Relaxed structures: I4mm Pb2ZrTiO6(110) [perovskite (100)] on Ibam SiSe2(010)

1 cell of Pb2ZrTiO6(110) on 1 of SiSe2(010), with [1-1-1] along [001]; the film is strained by +4.8% and +0.7% in the plane and −1.6% along its normal. The learned potential PET-MAD placed the film on the substrate, for up to three pairs of terminations. DFT then relaxed up to 6 Å on each side of the interface, with the rest of the substrate held and the rest of the film rigid, and the same atoms of each slab alone.

The strained slab of I4mm Pb2ZrTiO6(110) [perovskite (100)] alone (30 O, 10 Pb, 5 Ti and 5 Zr atoms), relaxed in r2SCAN+rVV10:
50
Lattice="5.8508 0 0 0 6.0077 0 0 0 32" pbc="T T F"
O 1.527 0.129 7.099
O 4.429 0.119 7.141
O 1.514 3.267 7.113
Zr 0.264 1.696 7.197
O 4.417 3.307 7.182
Ti 3.214 4.74 7.272
Pb 0.342 4.696 8.63
O 2.924 4.72 9.038
O 0.01 1.708 9.128
Pb 3.396 1.799 9.211
O 1.483 0.265 11.139
O 4.384 0.352 11.061
Ti 0.345 1.724 11.102
O 1.51 3.129 11.094
O 4.391 3.137 11.058
Zr 3.165 4.776 11.101
Pb 3.42 1.815 12.933
O 5.79 1.707 12.979
O 2.869 4.703 13.124
Pb 0.497 4.815 13.169
O 1.45 0.131 15.026
O 4.378 0.183 15.024
Zr 0.243 1.772 15.029
O 4.384 3.248 15.031
O 1.452 3.357 15.031
Ti 3.257 4.739 15.03
O 2.864 4.711 16.932
Pb 0.495 4.819 16.886
O 5.794 1.699 17.077
Pb 3.423 1.811 17.122
O 1.458 0.245 18.984
O 4.378 0.353 18.984
Ti 0.332 1.735 18.982
O 4.376 3.135 18.979
O 1.453 3.187 18.977
Zr 3.168 4.776 18.982
Pb 3.408 1.842 20.825
O 5.801 1.771 20.886
Pb 0.476 4.533 21
O 2.834 4.661 21.019
O 4.199 3.071 22.832
O 1.297 3.356 22.878
O 1.625 0.121 23.042
O 4.515 0.05 22.988
Zr 0.241 1.573 22.962
Ti 3.213 4.765 22.966
Pb 3.466 2.086 24.807
Pb 0.61 4.446 24.768
O 2.92 4.38 24.79
O 5.718 2.079 24.898

The interface (30 O, 10 Pb, 16 Se, 8 Si, 5 Ti and 5 Zr atoms), relaxed in r2SCAN+rVV10:
74
Lattice="5.8508 0 0 0 6.0077 0 0 0 51.2" pbc="T T F"
Se 2.925 1.771 6.761
Se 5.848 4.267 6.771
Si 1.46 3.014 7.987
Si 4.387 3.014 7.991
Se 0 1.739 9.191
Se 2.922 4.278 9.2
Se 2.925 1.283 11.654
Se 0 4.725 11.654
Si 1.463 0 12.851
Si 4.388 0 12.851
Se 0 1.283 14.047
Se 2.925 4.725 14.047
Se 2.925 1.721 16.475
Se 0 4.287 16.475
Si 1.463 3.004 17.671
Si 4.388 3.004 17.671
Se 0 1.721 18.867
Se 2.925 4.287 18.867
Se 2.921 1.295 21.277
Se 0.009 4.732 21.31
Si 1.459 0.031 22.5
Si 4.382 0.015 22.48
Se 5.835 1.286 23.709
Se 2.925 4.835 23.767
O 1.473 5.476 26.646
O 4.521 1.77 26.743
Pb 5.077 5.489 26.73
Pb 2.226 1.83 26.765
O 3.217 3.497 28.483
Ti 4.822 2.156 28.573
O 0.254 3.481 28.555
Zr 1.858 4.969 28.57
O 5.839 0.503 28.71
O 2.94 0.731 28.656
Pb 2.079 1.921 30.531
O 4.44 2.063 30.51
O 1.56 5.171 30.642
Pb 5.028 5.229 30.694
O 0.129 0.523 32.541
O 3.057 0.575 32.54
Zr 4.773 2.164 32.544
O 3.063 3.64 32.547
O 0.131 3.748 32.546
Ti 1.936 5.131 32.545
O 1.543 5.103 34.447
Pb 5.025 5.21 34.401
O 4.473 2.091 34.593
Pb 2.102 2.203 34.637
O 0.137 0.636 36.5
O 3.057 0.744 36.499
Ti 4.862 2.127 36.498
O 3.055 3.527 36.494
O 0.132 3.579 36.492
Zr 1.847 5.168 36.497
O 4.469 2.099 38.4
Pb 2.099 2.206 38.354
O 1.548 5.095 38.545
Pb 5.027 5.207 38.59
O 0.138 0.521 40.447
O 3.116 0.52 40.416
Zr 4.761 2.155 40.43
O 3.087 3.665 40.399
Ti 1.957 5.125 40.423
O 0.127 3.748 40.466
Pb 5.002 5.17 42.298
O 1.609 5.122 42.395
O 4.549 2.102 42.489
Pb 1.948 2.128 42.919
Ti 4.834 2.12 44.255
Zr 1.871 5.128 44.326
O 0.192 0.699 44.377
O 3.138 0.674 44.418
O 0.196 3.516 44.383
O 3.142 3.558 44.408

The strained slab of I4mm Pb2ZrTiO6(110) [perovskite (100)] alone (30 O, 10 Pb, 5 Ti and 5 Zr atoms), relaxed in r2SCAN+rVV10:
50
Lattice="5.8508 0 0 0 6.0077 0 0 0 32" pbc="T T F"
O 1.461 5.509 7.116
O 4.511 1.775 7.221
Pb 2.203 1.851 7.239
Pb 5.062 5.495 7.217
Ti 4.806 2.169 9.041
O 0.259 3.476 9.014
O 3.225 3.532 8.956
Zr 1.846 4.991 9.043
O 2.915 0.759 9.134
O 5.81 0.491 9.186
Pb 2.071 1.944 11.015
O 4.432 2.076 10.985
O 1.551 5.183 11.116
Pb 5.015 5.245 11.175
O 0.123 0.539 13.018
O 3.05 0.591 13.017
Zr 4.766 2.18 13.021
O 3.056 3.656 13.024
O 0.124 3.764 13.023
Ti 1.929 5.147 13.022
O 1.536 5.119 14.924
Pb 5.018 5.226 14.878
O 4.466 2.107 15.069
Pb 2.095 2.218 15.114
O 0.131 0.652 16.977
O 3.05 0.76 16.976
Ti 4.855 2.143 16.974
O 3.048 3.543 16.971
O 0.125 3.594 16.97
Zr 1.841 5.184 16.974
Pb 2.092 2.222 18.831
O 4.462 2.115 18.877
O 1.541 5.111 19.022
Pb 5.021 5.222 19.067
O 0.132 0.537 20.924
O 3.11 0.536 20.893
Zr 4.754 2.17 20.907
O 3.081 3.681 20.876
O 0.12 3.764 20.943
Ti 1.951 5.141 20.9
Pb 4.995 5.186 22.775
O 1.602 5.137 22.872
O 4.542 2.117 22.966
Pb 1.941 2.144 23.396
Ti 4.827 2.136 24.732
Zr 1.865 5.144 24.803
O 0.186 0.715 24.854
O 3.131 0.689 24.895
O 0.189 3.532 24.86
O 3.135 3.574 24.885
